Relaxed structures from a DFT study of interstitial H in amorphous In-Ga-Zn oxide (In:Ga:Zn = 5:1:3)

They can include metastable forms and reference structures, such as a clean host or a free molecule. Learned potentials proposed many of the starting structures, and made any amorphous part.

A periodic cell (Ga8HIn40O96Zn24, charge +1), relaxed in r2SCAN:
169
Lattice="12.9703 0 0 0 12.9703 0 0 0 12.9703" pbc="T T T"
Ga 4.853 8.322 0.034
O 11.619 9.627 0.022
O 7.841 0.959 0.233
In 3.676 5.032 0.186
O 3.397 2.868 0.33
O 10.888 3.501 0.259
O 3.486 9.495 0.319
O 12.805 11.986 0.569
O 5.435 12.12 0.672
In 6.203 2.944 0.808
O 8.981 11.161 0.778
In 9.248 2.308 0.933
Zn 0.847 0.581 1.018
O 0.946 7.848 0.965
In 10.816 12.194 1.079
O 9.581 8.055 1.206
O 5.604 5.016 1.292
In 7.362 12.294 1.439
In 7.317 6.371 1.539
O 5.873 7.939 1.546
O 0.751 2.529 1.561
Zn 12.175 3.731 1.807
O 9.271 5.496 1.797
O 12.305 5.711 1.753
In 12.76 9.548 1.762
O 10.57 1.054 1.892
O 3.023 4.929 2.247
Zn 3.029 9.387 2.204
O 2.521 0.377 2.263
O 5.139 1.868 2.343
O 7.796 3.012 2.319
In 9.138 9.741 2.344
In 2.85 2.647 2.369
In 4.455 12.549 2.433
In 1.256 6.366 2.594
O 1.422 10.338 2.65
O 10.984 10.778 2.725
In 10.615 6.888 2.762
O 7.262 10.528 2.887
O 2.97 7.553 3.044
O 7.949 0.232 3.241
In 4.727 5.964 3.195
Zn 5.788 9.239 3.185
O 12.276 8.089 3.277
O 4.269 10.558 3.295
O 11.088 3.423 3.465
O 12.667 0.056 3.639
Zn 11.393 1.547 3.645
In 8.948 4.383 3.587
O 7.051 5.756 3.598
In 1.486 12.066 3.675
In 6.776 1.867 3.811
O 9.158 8.262 3.786
O 0.876 4.843 4.042
O 5.309 12.898 4.338
O 5.307 7.75 4.411
O 2.825 2.662 4.45
Zn 12.015 4.717 4.629
O 10.264 5.78 4.611
In 11.297 11.8 4.646
In 7.609 11.784 4.69
O 8.294 3.054 4.978
Ga 2.274 4.305 5.108
O 3.768 5.447 5.115
Zn 6.985 6.981 5.138
In 3.191 7.804 5.12
Ga 12.629 8.477 5.053
O 12.853 10.337 5.104
O 2.622 12.536 5.33
O 1.055 7.397 5.421
Ga 9.437 8.958 5.44
O 9.547 10.828 5.397
O 10.791 0.789 5.462
In 3.999 1.295 5.537
In 4.503 11.18 5.51
O 5.832 2.312 5.666
O 6.48 10.394 5.68
O 3.148 9.71 5.964
H 0.049 10.703 6.009
O 11.051 8.273 6.067
Zn 9.352 1.935 6.187
O 8.155 0.079 6.342
Zn 7.013 3.831 6.295
O 8.066 8.104 6.39
O 12.223 5.275 6.515
O 6.541 5.652 6.631
In 10.475 6.366 6.78
O 1.732 4.286 6.928
O 12.707 12.054 6.946
O 5.051 12.679 7.047
O 3.157 7.128 7.182
Ga 7.015 9.501 7.234
In 1.579 12.93 7.165
Zn 11.592 0.88 7.336
In 6.626 1.056 7.326
In 4.521 5.627 7.296
O 3.011 1.469 7.379
In 1.078 6.416 7.36
Zn 9.24 11.85 7.368
O 7.957 2.623 7.545
O 10.759 2.703 7.703
In 12.651 3.644 7.819
O 4.72 3.711 8.021
O 9.237 5.34 8.013
In 3.099 9.184 7.954
O 5.416 9.373 8.031
O 0.373 1.636 8.136
O 1.022 8.427 8.112
O 8.519 10.253 8.085
Zn 2.82 3.243 8.345
O 2.705 11.573 8.408
In 7.362 6.106 8.575
O 10.558 12.606 8.584
Zn 12.223 11.42 8.676
In 4.108 0.172 8.898
O 11.059 7.47 8.856
In 9.137 3.378 9.081
O 12.914 5.327 9.078
O 5.336 6.645 9.12
O 5.962 1.187 9.337
In 9.66 8.975 9.268
O 2.681 5.039 9.548
O 7.85 7.879 9.479
O 7.248 4.312 9.776
In 12.928 8.399 9.829
Zn 5.341 8.595 9.767
O 11.538 10.015 9.789
In 5.354 3.196 9.927
Zn 11.124 5.899 9.911
O 3.136 1.838 9.993
O 3.423 9.142 9.996
O 0.549 12.134 10.094
O 8.903 1.522 10.229
Ga 10.345 0.404 10.28
In 0.836 1.311 10.259
Zn 4.037 6.109 10.432
In 2.416 10.94 10.454
O 10.261 4.367 10.621
Ga 1.186 5.156 10.606
O 11.766 1.39 10.742
O 0.499 3.381 10.912
O 4.024 12.21 11.001
O 0.723 6.963 11.103
In 7.202 0.813 11.171
O 7.16 11.732 11.196
O 1.004 9.698 11.333
Zn 11.572 3.129 11.432
O 4.978 4.639 11.43
Zn 7.58 8.096 11.4
O 9.25 9.155 11.395
Zn 6.887 4.961 11.598
In 12.387 11.108 11.633
O 10.442 12.105 11.649
O 5.91 9.088 11.654
Zn 8.808 11.022 11.773
O 5.621 2.012 11.882
Zn 5.456 11.099 11.916
In 3.684 1.177 11.995
O 11.017 6.676 12.012
O 1.625 1.004 12.222
O 3.777 6.989 12.231
Zn 2.074 8.289 12.328
O 7.821 6.467 12.404
O 1.59 5.056 12.567
In 9.631 5.144 12.627
Ga 10.411 8.335 12.581
Zn 1.36 3.093 12.729
O 7.986 3.711 12.678
Zn 12.93 6.425 12.915

A periodic cell (Ga8HIn40O96Zn24, charge +1), relaxed in HSE06:
169
Lattice="12.9703 0 0 0 12.9703 0 0 0 12.9703" pbc="T T T"
Ga 4.854 8.317 0.033
O 11.662 9.623 0.031
O 7.817 0.97 0.243
In 3.694 5.031 0.168
O 3.408 2.874 0.321
O 10.864 3.495 0.262
O 3.482 9.469 0.342
O 12.802 12.029 0.544
O 5.474 12.072 0.714
In 6.213 2.925 0.803
O 9.006 11.179 0.799
In 9.238 2.301 0.931
Zn 0.877 0.601 0.98
O 0.943 7.84 0.978
In 10.843 12.19 1.099
O 9.64 8.078 1.223
O 5.602 4.987 1.273
In 7.285 6.329 1.542
O 5.872 7.918 1.54
In 7.386 12.296 1.455
O 0.769 2.544 1.551
Zn 12.167 3.723 1.804
O 9.253 5.51 1.807
O 12.314 5.706 1.76
In 12.751 9.511 1.799
O 10.528 1.035 1.899
O 2.533 0.377 2.248
O 3.041 4.943 2.228
Zn 3.003 9.391 2.222
O 5.15 1.874 2.33
In 2.865 2.652 2.349
O 7.806 3.006 2.321
In 9.158 9.74 2.353
In 4.455 12.537 2.423
In 1.276 6.337 2.569
O 1.394 10.357 2.66
O 10.995 10.775 2.732
In 10.609 6.884 2.769
O 7.295 10.517 2.903
O 2.937 7.552 3.068
In 4.715 5.965 3.205
Zn 5.789 9.239 3.164
O 7.9 0.226 3.266
O 12.262 8.077 3.302
O 4.271 10.553 3.29
O 11.09 3.411 3.462
In 8.957 4.372 3.582
O 7.016 5.74 3.591
In 1.478 12.1 3.649
O 12.65 0.045 3.658
Zn 11.353 1.527 3.653
In 6.763 1.877 3.804
O 9.177 8.263 3.785
O 0.893 4.858 4.039
O 5.247 12.912 4.326
O 2.838 2.673 4.42
O 5.286 7.746 4.396
Zn 12.027 4.712 4.613
O 10.263 5.764 4.598
In 7.635 11.768 4.701
In 11.302 11.782 4.66
O 8.291 3.055 4.971
Ga 2.283 4.306 5.101
O 3.778 5.437 5.111
Zn 6.955 6.971 5.134
In 3.176 7.811 5.124
Ga 12.612 8.452 5.078
O 12.803 10.309 5.149
O 2.595 12.537 5.314
Ga 9.432 8.942 5.443
O 9.55 10.812 5.392
O 10.772 0.764 5.467
In 3.986 1.298 5.512
O 1.049 7.405 5.473
In 4.493 11.196 5.494
O 5.829 2.3 5.655
O 6.467 10.433 5.692
O 3.179 9.707 5.982
H 0.028 10.686 6.038
O 11.028 8.234 6.078
Zn 9.336 1.927 6.191
Zn 7.014 3.822 6.293
O 8.145 0.061 6.361
O 8.032 8.119 6.365
O 12.22 5.248 6.506
O 6.545 5.647 6.64
In 10.487 6.331 6.774
O 1.73 4.289 6.914
O 12.721 12.062 6.962
O 5.036 12.692 7.04
In 1.58 12.942 7.149
O 3.179 7.122 7.166
Ga 7.014 9.512 7.221
Zn 11.592 0.875 7.335
In 6.613 1.05 7.31
O 3.002 1.479 7.339
In 4.538 5.637 7.292
In 1.103 6.395 7.38
Zn 9.232 11.837 7.391
O 7.943 2.612 7.553
O 10.751 2.701 7.701
In 12.637 3.64 7.811
O 4.712 3.734 8.031
O 9.225 5.336 7.986
In 3.124 9.16 7.954
O 5.435 9.367 8.038
O 0.372 1.654 8.132
O 1.066 8.385 8.149
O 8.535 10.221 8.085
Zn 2.82 3.248 8.332
O 2.692 11.62 8.414
In 7.37 6.115 8.573
O 10.554 12.61 8.591
Zn 12.228 11.445 8.7
In 4.094 0.197 8.876
O 11.065 7.472 8.875
In 9.138 3.38 9.071
O 12.908 5.308 9.062
O 5.349 6.649 9.116
O 5.949 1.197 9.322
In 9.671 8.962 9.284
O 2.657 5.071 9.529
O 7.885 7.849 9.508
O 7.265 4.325 9.771
In 12.936 8.409 9.826
Zn 5.355 8.605 9.775
O 11.551 10.009 9.792
In 5.406 3.21 9.898
Zn 11.145 5.907 9.939
O 3.099 1.834 9.954
O 3.443 9.188 9.979
O 0.545 12.148 10.119
O 8.896 1.523 10.234
Ga 10.341 0.408 10.283
In 0.816 1.325 10.253
Zn 4.039 6.097 10.415
In 2.42 10.964 10.434
O 10.241 4.379 10.619
Ga 1.178 5.162 10.601
O 11.754 1.412 10.716
O 0.485 3.396 10.924
O 4.018 12.233 11.005
O 0.674 6.953 11.098
In 7.201 0.817 11.171
O 7.176 11.749 11.207
O 1.025 9.708 11.312
Zn 11.553 3.142 11.424
O 4.98 4.626 11.402
Zn 7.596 8.096 11.421
O 9.267 9.161 11.41
Zn 6.887 4.958 11.603
In 12.401 11.104 11.642
O 10.459 12.107 11.641
O 5.917 9.089 11.665
Zn 8.826 11.033 11.792
In 3.677 1.223 11.938
O 5.624 2.013 11.865
Zn 5.466 11.122 11.916
O 11 6.67 12.036
O 1.637 1.037 12.194
O 3.792 6.983 12.221
Zn 2.071 8.305 12.345
O 7.818 6.461 12.426
O 1.617 5.071 12.552
In 9.62 5.145 12.64
Ga 10.436 8.346 12.588
Zn 1.372 3.115 12.722
O 7.981 3.713 12.69
Zn 12.926 6.425 12.919

A periodic cell (Ga8HIn40O96Zn24, charge -1), relaxed in r2SCAN:
169
Lattice="12.9703 0 0 0 12.9703 0 0 0 12.9703" pbc="T T T"
Ga 4.885 8.303 0.047
In 3.703 5.027 0.148
O 7.683 1.027 0.249
O 3.396 2.869 0.294
O 10.842 3.484 0.258
O 3.549 9.515 0.305
O 12.779 12.14 0.572
O 5.367 12.167 0.66
In 6.202 2.856 0.784
Zn 0.848 0.706 0.911
In 9.211 2.264 0.902
O 9.178 11.313 0.926
O 1.028 7.763 0.956
O 5.605 4.926 1.215
O 9.697 8.067 1.187
In 7.351 12.246 1.362
O 0.757 2.604 1.518
In 7.277 6.253 1.556
O 5.795 7.796 1.603
O 12.265 5.679 1.69
In 12.794 9.352 1.727
In 11.046 12.191 1.67
Zn 12.117 3.695 1.83
O 9.243 5.471 1.819
O 10.516 1.135 2.005
O 2.444 0.405 2.229
O 3.03 4.953 2.226
Zn 3.057 9.355 2.18
O 5.077 1.894 2.34
In 2.871 2.678 2.347
O 7.788 3.002 2.331
In 9.203 9.733 2.391
O 1.453 10.356 2.407
In 4.364 12.523 2.408
In 1.224 6.357 2.603
O 11.205 10.372 2.653
O 7.244 10.48 2.737
In 10.622 6.853 2.767
O 2.943 7.569 3.083
O 7.855 0.227 3.182
In 4.705 5.995 3.187
Zn 5.845 9.183 3.157
O 12.447 7.871 3.333
O 4.319 10.494 3.254
O 11.102 3.43 3.529
In 1.271 12.036 3.483
In 8.959 4.326 3.618
O 6.945 5.688 3.615
O 12.325 12.779 3.619
O 9.021 8.079 3.689
Zn 11.231 1.523 3.809
In 6.713 1.852 3.808
O 0.842 4.857 4.031
O 5.243 12.916 4.274
O 2.792 2.68 4.436
O 5.306 7.78 4.457
O 10.22 5.766 4.636
In 7.695 11.752 4.609
Zn 11.999 4.75 4.697
O 9.513 10.677 4.717
O 8.284 2.986 5.004
Ga 2.254 4.346 5.09
O 3.763 5.461 5.092
In 3.185 7.819 5.143
Ga 12.739 8.533 5.069
O 2.609 12.323 5.056
Zn 6.965 6.934 5.154
O 0.191 10.345 5.159
Ga 9.423 8.905 5.266
In 11.47 11.715 5.296
In 4.587 11.129 5.364
In 3.863 1.182 5.481
O 10.884 0.884 5.634
O 1.11 7.425 5.597
O 6.539 10.342 5.571
O 5.766 2.223 5.686
O 11.056 8.325 5.933
O 3.149 9.764 6.072
Zn 9.376 1.935 6.308
Zn 6.972 3.743 6.3
O 8.213 12.938 6.339
O 8.114 8.111 6.375
O 12.193 5.376 6.542
O 6.53 5.579 6.646
In 1.613 11.259 6.593
In 10.462 6.482 6.806
O 1.754 4.401 6.894
H 10.73 10.966 6.862
O 12.872 12.301 7.032
O 5.067 12.5 6.993
O 3.326 7.194 7.152
Ga 7.079 9.553 7.17
In 6.609 0.914 7.276
O 2.903 1.165 7.26
In 4.49 5.546 7.303
Zn 11.897 1.088 7.404
Zn 9.432 11.901 7.437
O 7.9 2.538 7.571
In 1.263 6.472 7.569
O 10.697 2.774 7.788
Zn 2.535 2.892 7.961
O 4.418 3.648 8.01
In 12.471 3.881 7.952
O 9.24 5.403 8.054
In 3.371 9.074 8.115
O 5.534 9.377 8.059
O 8.464 10.369 8.114
O 0.493 2.111 8.236
O 1.191 8.536 8.237
O 2.758 11.253 8.39
In 7.355 6.132 8.584
O 10.674 12.863 8.602
In 3.952 0.093 8.728
Zn 12.251 11.599 8.715
O 10.98 7.59 8.831
In 9.052 3.389 9.108
O 5.364 6.663 9.084
O 12.795 5.539 9.158
O 5.884 1.093 9.267
In 9.631 9.118 9.287
O 2.493 5.657 9.398
O 7.822 7.928 9.54
O 7.144 4.286 9.72
O 11.553 10.116 9.746
In 5.189 3.123 9.839
In 12.908 8.505 9.842
Zn 5.614 8.601 9.819
O 3.135 1.811 9.92
Zn 10.979 6.025 9.941
O 0.618 12.197 10.128
In 0.852 1.387 10.197
O 3.643 9.101 10.17
Ga 10.372 0.524 10.306
O 8.867 1.567 10.303
Zn 4.005 6.281 10.4
In 2.463 10.889 10.471
O 10.207 4.4 10.615
Ga 1.15 5.319 10.604
O 11.809 1.478 10.807
O 0.511 3.523 10.886
O 4.032 12.198 10.953
In 7.137 0.786 11.117
O 0.641 7.091 11.18
O 4.848 4.658 11.286
Zn 11.595 3.238 11.42
O 9.279 9.213 11.433
O 1.037 9.758 11.354
O 7.191 11.726 11.422
Zn 7.685 8.081 11.505
O 10.459 12.124 11.509
Zn 6.779 4.893 11.564
In 12.384 11.225 11.674
O 5.584 2.035 11.795
O 6.026 9.088 11.766
In 3.676 1.161 11.925
Zn 8.924 11.095 11.927
O 10.947 6.656 11.971
Zn 5.413 11.067 11.952
O 1.627 1.1 12.156
O 3.803 6.997 12.261
Zn 2.099 8.301 12.303
O 7.754 6.405 12.411
O 1.636 5.132 12.524
In 9.579 5.13 12.633
Ga 10.485 8.358 12.555
Zn 1.378 3.175 12.68
O 7.946 3.704 12.654
O 11.804 9.54 12.846
Zn 12.902 6.412 12.915

A periodic cell (Ga8HIn40O96Zn24, charge -1), relaxed in HSE06:
169
Lattice="12.9703 0 0 0 12.9703 0 0 0 12.9703" pbc="T T T"
Ga 4.865 8.282 0.047
In 3.736 5.009 0.099
O 7.694 0.984 0.238
O 3.392 2.868 0.272
O 10.865 3.481 0.271
O 3.522 9.471 0.329
O 12.764 12.181 0.553
In 6.269 2.763 0.738
O 5.43 12.09 0.704
In 9.243 2.225 0.849
Zn 0.895 0.71 0.89
O 5.736 4.81 0.86
O 9.176 11.29 0.93
O 1.01 7.766 0.973
O 9.769 8.072 1.215
In 7.38 12.228 1.404
O 0.806 2.614 1.52
In 7.213 6.158 1.565
O 5.719 7.73 1.624
O 12.271 5.68 1.714
In 11.051 12.171 1.653
Zn 12.166 3.696 1.813
O 9.209 5.459 1.849
In 12.774 9.338 1.762
O 10.475 1.088 2.017
O 2.466 0.408 2.223
O 3.146 5.011 2.191
Zn 3.027 9.387 2.197
O 5.112 1.895 2.303
In 2.92 2.707 2.321
O 7.844 2.969 2.315
In 9.214 9.71 2.403
O 1.413 10.378 2.415
In 4.377 12.533 2.384
In 1.213 6.385 2.608
O 11.193 10.377 2.649
In 10.608 6.841 2.78
O 7.275 10.454 2.766
O 7.806 0.208 3.221
In 4.622 6.144 3.249
O 2.872 7.616 3.153
Zn 5.827 9.203 3.154
O 4.307 10.523 3.251
O 12.436 7.866 3.362
O 11.183 3.378 3.524
In 1.289 12.063 3.473
In 9.134 4.192 3.567
O 6.71 5.724 3.565
O 12.337 12.746 3.638
O 9.028 8.065 3.698
Zn 11.256 1.468 3.809
In 6.719 1.875 3.79
O 0.883 4.878 4.009
O 5.172 12.954 4.257
O 2.831 2.732 4.395
O 5.242 7.879 4.519
O 10.247 5.716 4.598
In 7.737 11.74 4.64
Zn 12.047 4.75 4.687
O 9.525 10.655 4.744
O 8.313 2.998 4.988
Ga 2.263 4.367 5.104
O 3.729 5.521 5.131
Zn 6.891 6.945 5.146
Ga 12.708 8.507 5.109
O 2.574 12.334 5.066
In 3.124 7.871 5.205
O 0.167 10.307 5.206
Ga 9.402 8.883 5.281
In 11.484 11.7 5.324
In 3.859 1.218 5.444
In 4.571 11.169 5.351
O 10.88 0.866 5.641
O 6.519 10.411 5.598
O 5.785 2.238 5.652
O 1.078 7.416 5.668
O 11.019 8.27 5.949
O 3.147 9.807 6.101
Zn 9.375 1.936 6.33
Zn 6.998 3.765 6.272
O 8.052 8.135 6.348
O 8.21 12.943 6.364
O 12.159 5.311 6.539
O 6.532 5.594 6.642
In 1.601 11.261 6.592
In 10.471 6.436 6.821
O 1.744 4.411 6.895
H 10.735 10.949 6.868
O 12.871 12.284 7.048
O 5.052 12.535 6.976
In 6.595 0.936 7.247
O 2.917 1.23 7.21
O 3.335 7.233 7.191
Ga 7.063 9.572 7.168
In 4.507 5.588 7.281
Zn 11.888 1.075 7.408
Zn 9.419 11.892 7.463
O 7.877 2.558 7.574
In 1.297 6.474 7.625
O 10.678 2.772 7.809
Zn 2.551 2.927 7.976
O 4.428 3.703 8.004
In 12.457 3.866 7.967
O 9.199 5.391 8.016
In 3.385 9.117 8.139
O 5.538 9.411 8.081
O 8.48 10.334 8.114
O 0.467 2.104 8.24
O 1.214 8.541 8.274
O 2.738 11.3 8.397
In 7.35 6.129 8.603
O 10.672 12.853 8.612
In 3.923 0.131 8.678
Zn 12.237 11.59 8.733
O 10.968 7.574 8.841
In 9.042 3.396 9.118
O 12.795 5.527 9.147
O 5.372 6.685 9.068
O 5.863 1.114 9.232
In 9.626 9.088 9.302
O 2.463 5.673 9.396
O 7.827 7.908 9.569
In 5.276 3.148 9.777
O 7.165 4.31 9.767
Zn 5.628 8.616 9.831
O 11.546 10.092 9.757
O 3.082 1.792 9.862
In 12.922 8.525 9.851
Zn 11.018 6.039 9.986
O 0.597 12.2 10.147
In 0.822 1.385 10.191
O 3.666 9.171 10.177
Ga 10.366 0.518 10.308
O 8.852 1.546 10.278
Zn 4.01 6.257 10.364
In 2.463 10.927 10.475
O 10.21 4.411 10.608
Ga 1.141 5.324 10.612
O 11.79 1.486 10.805
O 0.503 3.532 10.89
O 4.022 12.223 10.981
In 7.133 0.762 11.086
O 4.799 4.619 11.197
O 0.611 7.091 11.178
O 1.05 9.774 11.342
Zn 11.586 3.248 11.411
O 7.199 11.714 11.351
Zn 7.692 8.056 11.535
O 9.29 9.194 11.451
O 10.461 12.116 11.504
Zn 6.723 4.858 11.675
In 12.385 11.22 11.684
In 3.664 1.216 11.843
O 5.598 2.01 11.761
O 6.031 9.07 11.799
Zn 5.432 11.08 11.94
Zn 8.919 11.087 11.924
O 10.948 6.644 12.005
O 1.633 1.121 12.128
O 3.812 6.98 12.227
Zn 2.088 8.309 12.313
O 7.778 6.385 12.449
O 1.647 5.141 12.518
O 8.039 3.627 12.608
In 9.575 5.115 12.646
Ga 10.508 8.359 12.566
Zn 1.391 3.184 12.669
Zn 12.904 6.407 12.928
O 11.828 9.542 12.86

A periodic cell (Ga8HIn40O96Zn24, charge +1), relaxed in r2SCAN:
169
Lattice="12.9703 0 0 0 12.9703 0 0 0 12.9703" pbc="T T T"
Ga 4.872 8.282 0.033
O 11.668 9.601 0.033
In 3.677 5.017 0.176
O 7.723 0.999 0.265
O 3.372 2.864 0.308
O 10.873 3.468 0.254
O 3.54 9.496 0.295
O 12.748 12.101 0.533
O 5.42 12.067 0.718
In 6.205 2.901 0.796
In 9.215 2.286 0.91
O 0.977 7.803 0.944
O 9.121 11.255 0.88
Zn 0.888 0.596 1.01
O 9.625 8.022 1.209
O 5.609 4.986 1.266
In 7.369 12.259 1.424
O 0.753 2.545 1.548
In 7.321 6.324 1.547
In 10.97 12.207 1.508
O 5.851 7.884 1.577
O 12.29 5.671 1.718
Zn 12.144 3.689 1.824
O 9.275 5.475 1.821
In 12.778 9.447 1.801
O 10.494 1.119 1.992
O 3.029 4.929 2.244
Zn 3.057 9.366 2.178
O 2.468 0.384 2.308
O 5.096 1.887 2.332
O 7.784 3.007 2.33
In 9.187 9.709 2.335
O 1.488 10.442 2.327
In 2.844 2.649 2.359
In 4.39 12.545 2.419
In 1.23 6.36 2.584
In 10.64 6.857 2.785
O 7.3 10.48 2.879
O 11.075 10.587 2.855
O 2.957 7.558 3.043
O 7.886 0.211 3.238
In 4.746 5.952 3.167
Zn 5.802 9.223 3.197
O 12.398 7.944 3.3
O 4.268 10.535 3.338
O 11.1 3.422 3.513
In 8.972 4.341 3.601
O 7.01 5.746 3.606
O 12.53 12.924 3.564
In 1.382 11.955 3.658
Zn 11.303 1.52 3.754
In 6.737 1.857 3.806
O 9.179 8.235 3.791
O 0.872 4.872 4.057
O 5.225 12.952 4.309
O 2.782 2.672 4.445
O 5.291 7.759 4.45
O 10.252 5.773 4.64
Zn 12.017 4.726 4.659
In 7.716 11.738 4.673
O 8.269 3.031 4.984
Ga 12.734 8.568 5.045
O 0.231 10.339 4.957
In 11.543 11.687 4.984
Ga 2.259 4.311 5.115
O 3.768 5.441 5.121
Zn 6.985 6.967 5.149
In 3.202 7.668 5.118
O 2.575 12.463 5.302
Ga 9.483 8.945 5.431
O 10.775 0.775 5.516
In 3.943 1.296 5.498
O 1.099 7.417 5.504
O 9.609 10.818 5.454
In 4.531 11.234 5.457
O 6.472 10.407 5.647
O 5.792 2.308 5.668
H 2.134 10.054 5.731
O 11.122 8.314 6.036
O 3.034 9.724 5.951
Zn 9.32 1.912 6.201
O 8.12 0.067 6.324
Zn 6.997 3.821 6.293
O 8.074 8.122 6.379
O 12.243 5.291 6.534
O 6.538 5.646 6.646
In 10.513 6.408 6.795
O 1.744 4.29 6.94
O 12.597 12.137 6.934
O 5.034 12.631 7.042
In 1.529 12.881 7.132
O 3.218 7.162 7.19
Ga 6.993 9.504 7.203
In 6.589 1.045 7.303
O 2.98 1.409 7.343
In 4.526 5.61 7.341
Zn 11.558 0.94 7.386
In 1.108 6.409 7.42
Zn 9.199 11.849 7.375
O 7.929 2.609 7.554
O 10.734 2.746 7.724
In 12.63 3.665 7.845
O 4.692 3.681 8.024
O 9.254 5.372 8.022
O 5.365 9.342 7.97
O 0.38 1.667 8.114
In 3.114 9.141 8.052
O 8.441 10.276 8.115
O 1.079 8.409 8.191
Zn 2.796 3.192 8.322
O 2.668 11.513 8.379
In 7.379 6.128 8.578
O 10.501 12.629 8.558
Zn 12.166 11.444 8.67
In 4.072 0.143 8.872
O 11.025 7.501 8.851
In 9.117 3.385 9.087
O 12.886 5.355 9.094
O 5.346 6.649 9.128
O 5.931 1.148 9.317
In 9.625 9.016 9.29
O 2.653 5.128 9.49
O 7.807 7.917 9.497
O 7.242 4.329 9.769
Zn 5.408 8.601 9.762
O 11.51 10.024 9.775
O 3.09 1.831 9.941
In 5.382 3.182 9.91
Zn 11.081 5.92 9.907
In 12.895 8.426 9.857
O 3.487 9.194 10.075
O 0.511 12.146 10.071
In 0.797 1.317 10.235
O 8.841 1.533 10.242
Ga 10.292 0.421 10.251
Zn 4.03 6.119 10.434
In 2.375 10.966 10.465
O 11.716 1.446 10.627
O 10.236 4.379 10.626
Ga 1.182 5.181 10.596
O 0.492 3.396 10.893
O 4.006 12.218 10.99
O 0.73 6.991 11.104
In 7.162 0.764 11.173
O 0.976 9.734 11.345
Zn 11.561 3.141 11.42
O 4.962 4.631 11.401
Zn 7.61 8.093 11.443
O 9.261 9.161 11.435
O 7.15 11.694 11.353
O 10.414 12.099 11.534
Zn 6.87 4.956 11.606
O 5.934 9.059 11.67
In 12.323 11.155 11.668
O 5.596 2.01 11.841
In 3.653 1.204 11.944
Zn 8.859 11.041 11.876
O 11.021 6.663 11.994
Zn 5.393 11.054 11.965
O 1.607 1.008 12.188
O 3.779 6.973 12.235
Zn 2.082 8.314 12.314
O 7.826 6.451 12.418
O 1.598 5.058 12.538
In 9.637 5.136 12.641
Ga 10.452 8.327 12.584
Zn 1.337 3.103 12.715
O 7.978 3.713 12.679
Zn 12.937 6.4 12.9
